Relaxed structures from a DFT study of the bcc Mo(110) / about 4 Å of melt-quenched Mo2O5 / bcc Mo(110) junction

They can include metastable forms and reference structures, such as a clean host or a free molecule. Learned potentials proposed many of the starting structures, and made any amorphous part.

The stack (Mo128O20), relaxed in r2SCAN under constraints:
148
Lattice="8.9118 0 0 -4.4559 9.4524 0 0 0 37" pbc="T T F"
Mo 2.228 0 6.5
Mo 6.684 0 6.5
Mo 0 1.575 6.5
Mo 4.456 1.575 6.5
Mo 2.228 3.151 6.5
Mo 6.684 3.151 6.5
Mo 0 4.726 6.5
Mo 4.456 4.726 6.5
Mo -2.228 6.302 6.5
Mo 2.228 6.302 6.5
Mo 0 7.877 6.5
Mo 4.456 7.877 6.5
Mo 0 0 8.728
Mo 4.456 0 8.728
Mo 2.228 1.575 8.728
Mo 6.684 1.575 8.728
Mo 0 3.151 8.728
Mo 4.456 3.151 8.728
Mo -2.228 4.726 8.728
Mo 2.228 4.726 8.728
Mo 0 6.302 8.728
Mo 4.456 6.302 8.728
Mo -2.228 7.877 8.728
Mo 2.228 7.877 8.728
Mo 4.449 1.565 10.946
Mo -0.002 4.718 10.946
Mo -2.215 9.436 10.946
Mo 2.218 9.45 10.949
Mo 0.007 1.566 10.955
Mo 2.233 3.143 10.957
Mo 6.687 3.155 10.953
Mo 4.457 4.727 10.954
Mo -2.226 6.299 10.965
Mo 2.233 6.3 10.968
Mo 0.01 7.866 10.974
Mo 4.441 7.878 10.962
Mo 6.665 1.563 13.139
Mo 0.021 0.006 13.157
Mo 2.24 1.574 13.178
Mo 4.461 3.149 13.159
Mo -0.004 3.163 13.154
Mo 2.217 4.747 13.174
Mo 6.686 4.717 13.167
Mo -0.001 6.311 13.242
Mo 4.473 6.296 13.208
Mo -2.238 7.883 13.185
Mo -0.004 9.443 13.226
Mo 2.223 7.865 13.272
Mo 2.278 3.071 15.233
Mo 4.4 4.776 15.317
Mo 6.751 0.023 15.401
Mo 4.51 1.454 15.412
Mo -0.11 1.6 15.371
Mo 6.608 3.116 15.379
Mo -0.031 4.591 15.415
Mo -2.18 6.277 15.445
Mo 2.266 6.363 15.451
Mo 4.449 7.928 15.462
Mo -2.284 9.45 15.478
Mo -0.106 7.792 15.551
O 5.248 0 16.791
O 3.557 2.484 16.918
O 0.953 6.752 17.06
O 3.821 4.912 17.3
O 5.991 3.26 17.385
O 0.739 4.232 17.354
O -2.521 5.862 17.434
Mo 1.655 2.264 17.549
Mo -2.251 7.867 17.568
O 2.163 0.4 17.729
Mo -0.991 3.151 17.672
Mo 0.019 0.215 17.771
Mo 4.411 6.704 17.771
Mo 2.118 8.189 17.766
Mo -0.555 5.685 18.006
Mo 4.429 3.494 18.616
O 0.169 2.008 18.887
O 2.964 9.435 19.049
O 2.917 6.904 19.06
O 4.653 1.559 19.236
O 2.527 3.054 19.242
O -3.728 8.016 19.206
O -1.393 4.433 19.333
O -1.334 7.102 19.419
O 5.113 5.26 19.61
O 0.87 5.45 19.632
O 0.868 8.403 19.641
O 6.828 2.246 19.928
Mo 6.02 0.605 20.616
Mo 6.102 3.894 20.8
Mo 3.904 8.589 20.846
Mo 3.78 2.202 20.877
Mo 1.599 3.838 20.903
Mo 1.696 6.909 20.879
Mo -2.879 6.976 20.893
Mo -0.683 8.428 20.95
Mo -0.573 5.303 21.023
Mo -0.491 2.186 21.078
Mo 3.782 5.329 21.124
Mo 1.64 0.6 21.164
Mo 8.242 0.636 23.136
Mo 6.043 2.209 23.113
Mo 3.838 3.783 23.15
Mo -0.63 6.967 23.123
Mo 3.815 6.96 23.137
Mo 1.606 8.525 23.098
Mo 3.886 0.647 23.164
Mo 1.656 2.2 23.21
Mo -0.621 3.788 23.158
Mo 1.567 5.371 23.213
Mo 6.054 5.377 23.171
Mo -2.876 8.508 23.167
Mo 1.586 0.639 25.395
Mo 6.059 0.635 25.387
Mo -0.632 2.202 25.395
Mo 3.834 2.198 25.399
Mo 1.604 3.792 25.397
Mo 6.055 3.777 25.38
Mo -0.639 5.359 25.411
Mo 3.825 5.354 25.402
Mo -2.86 6.931 25.386
Mo 1.59 6.947 25.375
Mo -0.636 8.513 25.384
Mo 3.817 8.509 25.388
Mo 3.823 0.635 27.618
Mo 8.279 0.635 27.618
Mo 1.595 2.211 27.618
Mo 6.051 2.211 27.618
Mo -0.633 3.786 27.618
Mo 3.823 3.786 27.618
Mo 1.595 5.362 27.618
Mo 6.051 5.362 27.618
Mo -0.633 6.937 27.618
Mo 3.823 6.937 27.618
Mo -2.861 8.512 27.618
Mo 1.595 8.512 27.618
Mo 1.595 0.635 29.846
Mo 6.051 0.635 29.846
Mo -0.633 2.211 29.846
Mo 3.823 2.211 29.846
Mo 1.595 3.786 29.846
Mo 6.051 3.786 29.846
Mo -0.633 5.362 29.846
Mo 3.823 5.362 29.846
Mo -2.861 6.937 29.846
Mo 1.595 6.937 29.846
Mo -0.633 8.512 29.846
Mo 3.823 8.512 29.846

The stack (Mo128O20), relaxed in r2SCAN under constraints:
148
Lattice="8.9118 0 0 -4.4559 9.4524 0 0 0 37" pbc="T T F"
Mo 2.228 0 6.5
Mo 6.684 0 6.5
Mo 0 1.575 6.5
Mo 4.456 1.575 6.5
Mo 2.228 3.151 6.5
Mo 6.684 3.151 6.5
Mo 0 4.726 6.5
Mo 4.456 4.726 6.5
Mo -2.228 6.302 6.5
Mo 2.228 6.302 6.5
Mo 0 7.877 6.5
Mo 4.456 7.877 6.5
Mo 0 0 8.728
Mo 4.456 0 8.728
Mo 2.228 1.575 8.728
Mo 6.684 1.575 8.728
Mo 0 3.151 8.728
Mo 4.456 3.151 8.728
Mo -2.228 4.726 8.728
Mo 2.228 4.726 8.728
Mo 0 6.302 8.728
Mo 4.456 6.302 8.728
Mo -2.228 7.877 8.728
Mo 2.228 7.877 8.728
Mo 2.233 3.14 10.948
Mo -0.001 7.877 10.932
Mo 4.461 7.87 10.946
Mo -2.237 9.442 10.942
Mo 2.235 9.45 10.948
Mo -0.014 1.577 10.964
Mo 4.465 1.577 10.961
Mo 6.693 3.157 10.962
Mo -0.005 4.724 10.963
Mo 4.454 4.723 10.965
Mo -2.224 6.294 10.953
Mo 2.228 6.296 10.956
Mo 4.458 0.006 13.143
Mo 2.25 7.877 13.146
Mo 2.229 1.593 13.157
Mo 6.704 1.577 13.222
Mo 0.018 3.149 13.232
Mo 4.497 3.161 13.224
Mo -2.213 4.703 13.227
Mo 2.242 4.746 13.201
Mo 0.005 6.286 13.187
Mo 4.509 6.295 13.2
Mo -2.193 7.877 13.161
Mo -4.42 9.451 13.19
Mo 2.288 9.421 15.257
Mo 4.535 1.655 15.401
Mo 2.302 3.062 15.39
Mo 2.258 6.303 15.362
Mo 4.584 7.774 15.408
Mo 0.062 7.909 15.388
Mo -2.146 9.433 15.356
Mo 0.04 1.637 15.475
Mo 0.079 4.747 15.469
Mo 4.524 4.753 15.476
Mo -2.094 6.323 15.489
Mo 6.839 3.155 15.591
O 1.807 4.667 16.602
O 3.823 9.285 16.604
O 3.902 0.076 16.73
O 6.086 1.433 16.652
O 1.664 1.512 16.69
O 3.811 3.205 16.811
O 6.062 4.78 16.781
O 3.751 6.428 16.779
O -0.643 2.17 17.445
O -0.435 4.785 17.562
Mo 0.251 6.651 17.598
Mo -2.054 8.244 17.715
O 1.563 8.317 17.886
Mo 7.139 0.54 18.22
Mo -1.991 5.841 18.231
Mo 2.657 3.969 18.428
Mo 1.146 2.275 18.561
Mo 3.291 7.403 18.692
O 1.891 5.88 18.849
O 5.322 7.42 18.816
Mo 0.052 9.377 18.851
O 2.44 0.533 18.974
O 8.576 0.314 19.714
O 6.35 1.725 19.735
O 4.016 3.16 19.725
O -0.288 3.129 19.815
O 6.222 4.693 19.824
O -0.516 6.143 19.804
Mo 2.383 9.415 20.842
Mo 2.535 6.307 20.882
Mo 4.771 7.942 20.856
Mo 2.597 0.06 21.021
Mo 4.726 1.614 21.028
Mo 0.363 4.653 21.035
Mo 0.182 7.835 20.969
Mo 0.375 1.649 21.127
Mo 2.509 3.157 21.142
Mo 7.001 3.153 21.064
Mo 4.636 4.718 21.065
Mo -2.075 6.252 21.122
Mo 6.925 1.593 23.24
Mo 0.221 6.323 23.248
Mo 4.634 6.349 23.247
Mo 2.463 7.89 23.187
Mo 0.209 0.004 23.255
Mo 4.706 0.009 23.254
Mo 2.487 1.563 23.281
Mo 0.217 3.179 23.306
Mo 4.699 3.188 23.255
Mo 2.447 4.748 23.277
Mo -1.998 4.77 23.254
Mo -2.006 7.906 23.251
Mo 2.436 0.02 25.487
Mo 6.894 0.017 25.493
Mo 0.219 1.591 25.493
Mo 4.675 1.589 25.492
Mo 2.448 3.181 25.49
Mo 6.89 3.171 25.501
Mo 0.21 4.758 25.485
Mo 4.67 4.753 25.488
Mo -2.029 6.335 25.484
Mo 2.428 6.336 25.486
Mo 0.215 7.897 25.474
Mo 4.657 7.901 25.477
Mo 0.21 0.025 27.714
Mo 4.666 0.025 27.714
Mo 2.438 1.601 27.714
Mo 6.894 1.601 27.714
Mo 0.21 3.176 27.714
Mo 4.666 3.176 27.714
Mo -2.018 4.752 27.714
Mo 2.438 4.752 27.714
Mo 0.21 6.327 27.714
Mo 4.666 6.327 27.714
Mo -2.018 7.902 27.714
Mo 2.438 7.902 27.714
Mo 2.438 0.025 29.942
Mo 6.894 0.025 29.942
Mo 0.21 1.601 29.942
Mo 4.666 1.601 29.942
Mo 2.438 3.176 29.942
Mo 6.894 3.176 29.942
Mo 0.21 4.752 29.942
Mo 4.666 4.752 29.942
Mo -2.018 6.327 29.942
Mo 2.438 6.327 29.942
Mo 0.21 7.902 29.942
Mo 4.666 7.902 29.942

The stack (Mo128O20), relaxed in r2SCAN under constraints:
148
Lattice="8.9118 0 0 -4.4559 9.4524 0 0 0 37" pbc="T T F"
Mo 2.228 0 6.5
Mo 6.684 0 6.5
Mo 0 1.575 6.5
Mo 4.456 1.575 6.5
Mo 2.228 3.151 6.5
Mo 6.684 3.151 6.5
Mo 0 4.726 6.5
Mo 4.456 4.726 6.5
Mo -2.228 6.302 6.5
Mo 2.228 6.302 6.5
Mo 0 7.877 6.5
Mo 4.456 7.877 6.5
Mo 0 0 8.728
Mo 4.456 0 8.728
Mo 2.228 1.575 8.728
Mo 6.684 1.575 8.728
Mo 0 3.151 8.728
Mo 4.456 3.151 8.728
Mo -2.228 4.726 8.728
Mo 2.228 4.726 8.728
Mo 0 6.302 8.728
Mo 4.456 6.302 8.728
Mo -2.228 7.877 8.728
Mo 2.228 7.877 8.728
Mo -0.001 1.581 10.944
Mo 4.461 1.577 10.95
Mo 6.688 3.152 10.947
Mo -0.001 4.737 10.95
Mo 2.215 3.149 10.951
Mo 4.454 4.731 10.963
Mo -2.227 6.299 10.966
Mo 2.23 6.302 10.955
Mo 0.005 7.87 10.979
Mo 4.467 7.872 10.96
Mo -2.216 9.451 10.959
Mo 2.22 9.451 10.953
Mo 2.256 1.544 13.139
Mo -4.449 9.436 13.137
Mo 4.475 0.008 13.211
Mo 6.692 1.613 13.162
Mo 4.476 3.138 13.173
Mo -0.016 3.167 13.181
Mo 2.217 4.736 13.182
Mo -2.213 4.755 13.192
Mo 0.024 6.318 13.246
Mo 4.437 6.29 13.216
Mo -2.217 7.894 13.222
Mo 2.256 7.879 13.192
Mo 6.778 0.05 15.243
Mo 0.043 1.603 15.295
Mo 2.268 3.018 15.28
Mo 4.39 4.713 15.33
Mo -2.233 9.449 15.336
Mo 0.043 4.679 15.427
Mo 0.027 7.837 15.447
Mo 4.524 1.569 15.513
Mo -2.271 6.282 15.456
Mo 4.592 7.827 15.458
Mo 6.565 3.256 15.555
Mo 2.274 6.34 15.632
O 1.652 8.188 16.617
O 3.705 0.06 16.748
O 8.024 0.616 16.993
O -1.047 7.021 17.035
O 1.175 2.316 17.07
O 3.551 2.774 17.07
O -3.22 8.667 17.084
O 6.037 2.096 17.325
Mo -0.738 2.757 17.441
Mo 2.177 4.194 17.448
O 0.147 4.559 17.519
O 2.364 6.113 17.61
Mo 4.372 6.149 17.769
Mo -1.653 5.298 17.912
Mo 4.952 3.825 18.044
Mo 6.315 0.093 18.191
Mo -1.671 8.517 18.421
Mo 4.16 8.986 18.717
O -2.809 6.721 18.817
O 0.349 8.489 18.889
O 1.552 0.591 19.205
O 3.627 7.158 19.393
O 6.299 4.232 19.543
O -0.426 2.798 19.603
O 1.848 4.433 19.677
O -0.507 5.926 19.656
O 6.114 1.308 19.801
O 4.045 2.924 19.757
Mo 0.283 1.283 20.85
Mo 0.177 7.727 20.756
Mo 0.228 4.443 20.93
Mo -2.06 6.145 20.948
Mo 2.488 6.125 20.931
Mo -1.994 9.278 20.926
Mo 7.007 2.85 20.995
Mo 2.448 2.998 21.036
Mo 4.75 4.52 20.992
Mo 4.55 1.363 21.058
Mo 4.66 7.631 21.125
Mo 2.422 9.311 21.055
Mo 2.408 4.475 23.145
Mo 2.372 1.319 23.234
Mo 6.877 1.328 23.212
Mo 0.18 2.889 23.186
Mo 4.65 2.907 23.163
Mo -2.035 4.496 23.156
Mo 0.195 6.046 23.154
Mo 4.625 6.058 23.216
Mo -2.007 7.613 23.167
Mo 2.374 7.61 23.177
Mo -4.267 9.211 23.215
Mo 0.166 9.186 23.212
Mo 0.154 1.343 25.443
Mo 4.627 1.328 25.429
Mo 2.409 2.909 25.41
Mo 6.846 2.919 25.423
Mo 0.178 4.494 25.398
Mo 4.62 4.495 25.42
Mo -2.057 6.07 25.423
Mo 2.386 6.067 25.43
Mo 0.155 7.632 25.42
Mo 4.619 7.642 25.416
Mo -2.071 9.216 25.433
Mo 2.391 9.214 25.435
Mo 2.393 1.332 27.65
Mo 6.849 1.332 27.65
Mo 0.165 2.908 27.65
Mo 4.621 2.908 27.65
Mo -2.063 4.483 27.65
Mo 2.393 4.483 27.65
Mo 0.165 6.058 27.65
Mo 4.621 6.058 27.65
Mo -2.063 7.634 27.65
Mo 2.393 7.634 27.65
Mo -4.291 9.209 27.65
Mo 0.165 9.209 27.65
Mo 0.165 1.332 29.878
Mo 4.621 1.332 29.878
Mo 2.393 2.908 29.878
Mo 6.849 2.908 29.878
Mo 0.165 4.483 29.878
Mo 4.621 4.483 29.878
Mo -2.063 6.058 29.878
Mo 2.393 6.058 29.878
Mo 0.165 7.634 29.878
Mo 4.621 7.634 29.878
Mo -2.063 9.209 29.878
Mo 2.393 9.209 29.878

The stack (Mo128O20, net moment 1.7 μB), relaxed in r2SCAN under constraints:
148
Lattice="8.9118 0 0 -4.4559 9.4524 0 0 0 37" pbc="T T F"
Mo 2.228 0 6.5
Mo 6.684 0 6.5
Mo 0 1.575 6.5
Mo 4.456 1.575 6.5
Mo 2.228 3.151 6.5
Mo 6.684 3.151 6.5
Mo 0 4.726 6.5
Mo 4.456 4.726 6.5
Mo -2.228 6.302 6.5
Mo 2.228 6.302 6.5
Mo 0 7.877 6.5
Mo 4.456 7.877 6.5
Mo 0 0 8.728
Mo 4.456 0 8.728
Mo 2.228 1.575 8.728
Mo 6.684 1.575 8.728
Mo 0 3.151 8.728
Mo 4.456 3.151 8.728
Mo -2.228 4.726 8.728
Mo 2.228 4.726 8.728
Mo 0 6.302 8.728
Mo 4.456 6.302 8.728
Mo -2.228 7.877 8.728
Mo 2.228 7.877 8.728
Mo -0.001 1.582 10.945
Mo 4.461 1.579 10.949
Mo 6.688 3.152 10.946
Mo 6.677 -0.001 10.953
Mo 2.215 3.149 10.95
Mo -0.001 4.737 10.95
Mo 4.454 4.732 10.963
Mo -2.229 6.298 10.964
Mo 2.23 6.302 10.954
Mo 0.004 7.87 10.978
Mo 4.467 7.873 10.961
Mo -2.216 9.451 10.958
Mo 2.257 1.548 13.138
Mo -4.449 9.437 13.137
Mo 4.478 0.007 13.208
Mo 6.694 1.616 13.162
Mo 4.476 3.14 13.174
Mo -0.016 3.167 13.184
Mo 2.217 4.735 13.185
Mo -2.215 4.756 13.193
Mo 0.024 6.313 13.242
Mo 4.434 6.29 13.218
Mo -2.219 7.894 13.22
Mo 2.257 7.878 13.189
Mo 6.78 0.054 15.24
Mo 2.228 0.002 15.313
Mo 0.043 1.61 15.304
Mo 2.266 3.018 15.29
Mo 4.389 4.715 15.339
Mo 0.04 4.679 15.437
Mo 0.034 7.827 15.429
Mo 4.531 1.585 15.506
Mo -2.278 6.275 15.455
Mo 4.587 7.826 15.457
Mo 6.564 3.262 15.561
Mo 2.271 6.336 15.631
O 1.649 8.187 16.605
O 3.74 0.059 16.712
O 8.026 0.607 16.992
O -1.048 7.011 17.025
O -3.206 8.662 17.048
O 1.169 2.315 17.098
O 3.547 2.764 17.081
O 6.044 2.108 17.332
Mo -0.745 2.759 17.451
Mo 2.168 4.186 17.46
O 0.129 4.566 17.532
O 2.354 6.106 17.607
Mo 4.363 6.138 17.791
Mo -1.675 5.304 17.946
Mo 4.945 3.812 18.063
Mo 6.317 0.075 18.197
Mo -1.637 8.508 18.334
Mo 4.094 8.952 18.732
O -2.851 6.728 18.876
O 0.389 8.435 18.908
O 1.589 0.476 19.283
O 3.582 7.118 19.427
O -0.433 2.757 19.612
O 6.289 4.207 19.566
O 1.835 4.399 19.687
O -0.525 5.921 19.699
O 6.102 1.264 19.822
O 4.04 2.887 19.775
Mo 0.139 7.734 20.786
Mo 0.281 1.24 20.861
Mo 7.004 2.805 21.012
Mo 0.224 4.397 20.95
Mo 4.742 4.476 21.019
Mo -2.061 6.096 21.013
Mo 2.481 6.068 20.966
Mo -1.983 9.23 21.023
Mo 4.549 1.337 21.092
Mo 2.443 2.97 21.056
Mo 4.662 7.577 21.122
Mo 2.424 9.272 21.089
Mo 6.88 1.29 23.235
Mo 0.181 2.852 23.204
Mo 4.647 2.87 23.194
Mo 2.403 4.433 23.176
Mo -2.037 4.452 23.183
Mo 0.193 6.013 23.177
Mo 4.618 6.02 23.245
Mo -2.015 7.573 23.213
Mo 2.375 7.572 23.196
Mo -4.268 9.172 23.236
Mo 2.369 1.282 23.263
Mo 0.173 9.147 23.253
Mo 2.406 2.875 25.442
Mo 0.178 4.453 25.426
Mo 0.156 7.592 25.448
Mo 4.614 7.602 25.444
Mo 0.155 1.305 25.469
Mo 4.626 1.29 25.458
Mo 6.847 2.88 25.451
Mo 4.62 4.457 25.45
Mo -2.06 6.031 25.452
Mo 2.383 6.032 25.458
Mo -2.073 9.179 25.465
Mo 2.393 9.177 25.463
Mo 2.391 1.294 27.679
Mo 6.847 1.294 27.679
Mo 0.163 2.869 27.679
Mo 4.619 2.869 27.679
Mo -2.064 4.445 27.679
Mo 2.391 4.445 27.679
Mo 0.163 6.02 27.679
Mo 4.619 6.02 27.679
Mo -2.064 7.595 27.679
Mo 2.391 7.595 27.679
Mo -4.292 9.171 27.679
Mo 0.163 9.171 27.679
Mo 0.163 1.294 29.907
Mo 4.619 1.294 29.907
Mo 2.391 2.869 29.907
Mo 6.847 2.869 29.907
Mo 0.163 4.445 29.907
Mo 4.619 4.445 29.907
Mo -2.064 6.02 29.907
Mo 2.391 6.02 29.907
Mo 0.163 7.595 29.907
Mo 4.619 7.595 29.907
Mo -2.064 9.171 29.907
Mo 2.391 9.171 29.907

One of the parted halves (Mo60O8), relaxed in r2SCAN with the first 24 atoms held:
68
Lattice="8.9118 0 0 -4.4559 9.4524 0 0 0 37" pbc="T T F"
Mo 2.228 0 6.5
Mo 6.684 0 6.5
Mo 0 1.575 6.5
Mo 4.456 1.575 6.5
Mo 2.228 3.151 6.5
Mo 6.684 3.151 6.5
Mo 0 4.726 6.5
Mo 4.456 4.726 6.5
Mo -2.228 6.302 6.5
Mo 2.228 6.302 6.5
Mo 0 7.877 6.5
Mo 4.456 7.877 6.5
Mo 0 0 8.728
Mo 4.456 0 8.728
Mo 2.228 1.575 8.728
Mo 6.684 1.575 8.728
Mo 0 3.151 8.728
Mo 4.456 3.151 8.728
Mo -2.228 4.726 8.728
Mo 2.228 4.726 8.728
Mo 0 6.302 8.728
Mo 4.456 6.302 8.728
Mo -2.228 7.877 8.728
Mo 2.228 7.877 8.728
Mo 6.688 3.149 10.945
Mo -2.23 6.305 10.948
Mo 0.001 7.879 10.938
Mo 4.46 7.872 10.932
Mo 0.003 1.575 10.959
Mo 4.458 1.585 10.951
Mo 2.236 3.152 10.955
Mo 0.002 4.727 10.968
Mo 4.453 4.727 10.959
Mo 2.229 6.304 10.961
Mo -2.226 9.448 10.962
Mo 2.229 9.445 10.964
Mo 0.028 0.004 13.193
Mo 2.271 1.577 13.222
Mo 6.7 1.569 13.199
Mo 0.026 3.156 13.199
Mo 4.488 3.151 13.232
Mo -2.224 4.738 13.18
Mo 2.273 4.734 13.228
Mo 0.028 6.289 13.165
Mo 4.488 6.306 13.205
Mo -2.205 7.88 13.169
Mo 2.274 7.87 13.183
Mo 0.027 9.421 13.194
Mo 0.051 4.727 15.293
Mo 6.771 0.027 15.382
Mo 0.08 1.503 15.373
Mo 4.562 1.621 15.439
Mo -2.099 6.299 15.352
Mo 2.243 6.306 15.398
Mo 0.048 7.933 15.369
Mo -2.137 9.447 15.376
Mo 2.247 3.142 15.504
Mo 6.795 3.137 15.468
Mo 4.584 4.691 15.473
Mo 4.52 7.827 15.472
O 1.645 1.512 16.583
O 6.218 1.569 16.603
O 3.901 3.161 16.644
O 1.563 4.768 16.564
O 6.405 4.784 16.587
O 3.878 6.276 16.584
O -0.53 9.433 16.569
O 3.91 9.405 16.579

One of the parted halves (Mo68O12), relaxed in r2SCAN with the first 24 atoms held:
80
Lattice="8.9118 0 0 -4.4559 9.4524 0 0 0 37" pbc="T T F"
Mo 0.21 0.025 27.714
Mo 4.666 0.025 27.714
Mo 2.438 1.601 27.714
Mo 6.894 1.601 27.714
Mo 0.21 3.176 27.714
Mo 4.666 3.176 27.714
Mo -2.018 4.752 27.714
Mo 2.438 4.752 27.714
Mo 0.21 6.327 27.714
Mo 4.666 6.327 27.714
Mo -2.018 7.902 27.714
Mo 2.438 7.902 27.714
Mo 2.438 0.025 29.942
Mo 6.894 0.025 29.942
Mo 0.21 1.601 29.942
Mo 4.666 1.601 29.942
Mo 2.438 3.176 29.942
Mo 6.894 3.176 29.942
Mo 0.21 4.752 29.942
Mo 4.666 4.752 29.942
Mo -2.018 6.327 29.942
Mo 2.438 6.327 29.942
Mo 0.21 7.902 29.942
Mo 4.666 7.902 29.942
O 6.681 0.908 16.853
O 3.911 0.283 17.383
O -1.783 6.819 17.395
O 3.978 7.115 17.601
O 1.262 1.362 17.722
O 1.693 5.992 17.895
Mo 5.709 0.538 18.187
Mo 5.569 6.711 18.348
Mo -0.827 8.101 18.543
Mo 3.196 1.67 18.609
Mo 2.394 7.608 18.805
Mo 0.589 2.784 18.865
Mo 2.31 4.556 18.884
Mo -3.14 9.269 18.982
O -0.91 3.829 19.305
O 3.713 9.068 19.341
O 5.874 5.2 19.491
O 3.911 3.301 19.578
O 6.268 1.663 19.712
O -0.526 6.387 19.767
Mo 6.862 0.008 20.935
Mo 0.21 4.785 20.877
Mo 2.588 0.051 21.049
Mo 7.059 3.101 20.987
Mo 4.584 4.803 21.004
Mo 2.47 6.288 21.045
Mo -2.148 6.373 20.978
Mo 0.23 7.89 20.981
Mo 4.615 7.93 20.976
Mo 4.706 1.6 21.061
Mo 2.427 3.128 21.144
Mo 0.328 1.574 21.151
Mo 4.708 3.187 23.221
Mo -2.008 4.75 23.173
Mo 0.196 6.336 23.238
Mo -2.022 7.891 23.248
Mo 2.44 7.907 23.248
Mo 4.709 0.048 23.262
Mo 2.458 1.606 23.321
Mo 6.921 1.6 23.255
Mo 0.208 3.184 23.267
Mo 2.402 4.748 23.279
Mo 4.65 6.309 23.265
Mo -4.234 9.442 23.277
Mo 2.446 0.02 25.489
Mo 6.901 0.024 25.487
Mo 0.213 1.603 25.5
Mo 4.681 1.596 25.494
Mo 2.45 3.18 25.482
Mo 6.892 3.177 25.474
Mo 0.194 4.754 25.481
Mo 4.672 4.756 25.476
Mo -2.021 6.329 25.478
Mo 2.426 6.329 25.493
Mo 0.206 7.894 25.489
Mo 4.659 7.907 25.487

One of the parted halves (Mo68O14), relaxed in r2SCAN with the first 24 atoms held:
82
Lattice="8.9118 0 0 -4.4559 9.4524 0 0 0 37" pbc="T T F"
Mo 2.228 0 6.5
Mo 6.684 0 6.5
Mo 0 1.575 6.5
Mo 4.456 1.575 6.5
Mo 2.228 3.151 6.5
Mo 6.684 3.151 6.5
Mo 0 4.726 6.5
Mo 4.456 4.726 6.5
Mo -2.228 6.302 6.5
Mo 2.228 6.302 6.5
Mo 0 7.877 6.5
Mo 4.456 7.877 6.5
Mo 0 0 8.728
Mo 4.456 0 8.728
Mo 2.228 1.575 8.728
Mo 6.684 1.575 8.728
Mo 0 3.151 8.728
Mo 4.456 3.151 8.728
Mo -2.228 4.726 8.728
Mo 2.228 4.726 8.728
Mo 0 6.302 8.728
Mo 4.456 6.302 8.728
Mo -2.228 7.877 8.728
Mo 2.228 7.877 8.728
Mo 0.002 4.724 10.946
Mo 4.448 7.889 10.948
Mo 0.002 1.576 10.965
Mo 4.452 1.571 10.951
Mo 2.229 3.143 10.955
Mo 6.683 3.151 10.952
Mo 4.455 4.732 10.956
Mo -2.227 6.302 10.967
Mo 2.22 6.29 10.96
Mo 0.006 7.872 10.971
Mo -2.218 9.447 10.951
Mo 2.222 9.45 10.964
Mo -2.198 4.704 13.149
Mo 2.242 1.562 13.208
Mo 6.679 1.589 13.167
Mo 4.442 3.142 13.156
Mo 0.01 3.153 13.178
Mo 2.197 4.746 13.193
Mo 0.014 6.304 13.228
Mo 4.428 6.309 13.161
Mo -2.242 7.866 13.2
Mo 2.221 7.889 13.241
Mo -4.425 9.441 13.182
Mo -0.02 9.45 13.219
Mo 4.465 4.814 15.186
Mo 2.262 9.449 15.344
Mo -0.041 1.545 15.375
Mo 4.533 1.581 15.397
Mo 2.239 3.127 15.387
Mo 6.625 3.139 15.416
Mo -2.265 6.309 15.362
Mo -0.064 7.762 15.43
Mo -0.063 4.601 15.468
Mo 4.436 7.897 15.509
Mo 2.163 0.004 15.563
Mo 2.261 6.351 15.572
O 0.702 9.408 16.625
O 3.393 5.073 17.009
O 3.736 2.58 17.058
O 1.151 3.79 17.122
O 0.923 6.843 17.137
Mo 1.968 1.793 17.52
O 6.353 3.067 17.509
Mo -2.318 7.731 17.623
O 2.849 0.072 17.723
Mo 8.607 0.149 17.74
Mo -0.635 2.906 17.712
Mo -0.637 5.808 17.656
Mo 4.268 6.686 17.866
Mo 2.004 8.43 17.926
Mo 4.757 4.067 18.112
O 5.966 5.7 18.301
O 0.56 1.736 18.822
O 6.989 0.435 18.888
O -0.646 4.444 18.937
O -3.761 8.275 18.909
O 2.732 7.044 18.967
O 4.143 3.601 19.597

One of the parted halves (Mo60O6), relaxed in r2SCAN with the first 24 atoms held:
66
Lattice="8.9118 0 0 -4.4559 9.4524 0 0 0 37" pbc="T T F"
Mo 3.823 0.635 27.618
Mo 8.279 0.635 27.618
Mo 1.595 2.211 27.618
Mo 6.051 2.211 27.618
Mo -0.633 3.786 27.618
Mo 3.823 3.786 27.618
Mo 1.595 5.362 27.618
Mo 6.051 5.362 27.618
Mo -0.633 6.937 27.618
Mo 3.823 6.937 27.618
Mo -2.861 8.512 27.618
Mo 1.595 8.512 27.618
Mo 1.595 0.635 29.846
Mo 6.051 0.635 29.846
Mo -0.633 2.211 29.846
Mo 3.823 2.211 29.846
Mo 1.595 3.786 29.846
Mo 6.051 3.786 29.846
Mo -0.633 5.362 29.846
Mo 3.823 5.362 29.846
Mo -2.861 6.937 29.846
Mo 1.595 6.937 29.846
Mo -0.633 8.512 29.846
Mo 3.823 8.512 29.846
O -1.249 6.87 19.739
O 1.179 8.349 19.706
O 4.151 0.824 19.78
O 6.727 2.21 19.773
O 1.091 5.35 19.794
O 5.384 5.33 19.779
Mo 6.055 0.592 20.763
Mo 6.108 3.785 20.824
Mo -0.65 8.475 20.772
Mo -2.874 6.909 20.923
Mo 1.753 6.943 20.948
Mo 1.565 0.638 21.038
Mo -0.568 2.184 21.021
Mo 3.72 2.244 21.038
Mo 1.605 3.815 20.973
Mo -0.587 5.375 20.962
Mo 3.93 8.52 21.036
Mo 3.836 5.343 21.063
Mo 3.859 0.648 23.142
Mo 8.264 0.633 23.114
Mo 6.047 2.225 23.147
Mo -0.639 3.761 23.134
Mo 6.061 5.381 23.144
Mo -0.609 6.934 23.106
Mo -2.82 8.53 23.147
Mo 1.571 8.514 23.128
Mo 1.614 2.19 23.198
Mo 3.838 3.817 23.175
Mo 1.585 5.326 23.187
Mo 3.833 6.965 23.156
Mo 1.586 0.634 25.373
Mo 6.057 0.636 25.383
Mo -0.64 2.214 25.392
Mo 3.824 2.204 25.401
Mo 1.593 3.787 25.4
Mo 6.055 3.783 25.397
Mo -0.638 5.364 25.392
Mo 3.826 5.35 25.392
Mo -2.851 6.939 25.378
Mo 1.598 6.948 25.387
Mo -0.631 8.513 25.402
Mo 3.822 8.511 25.396
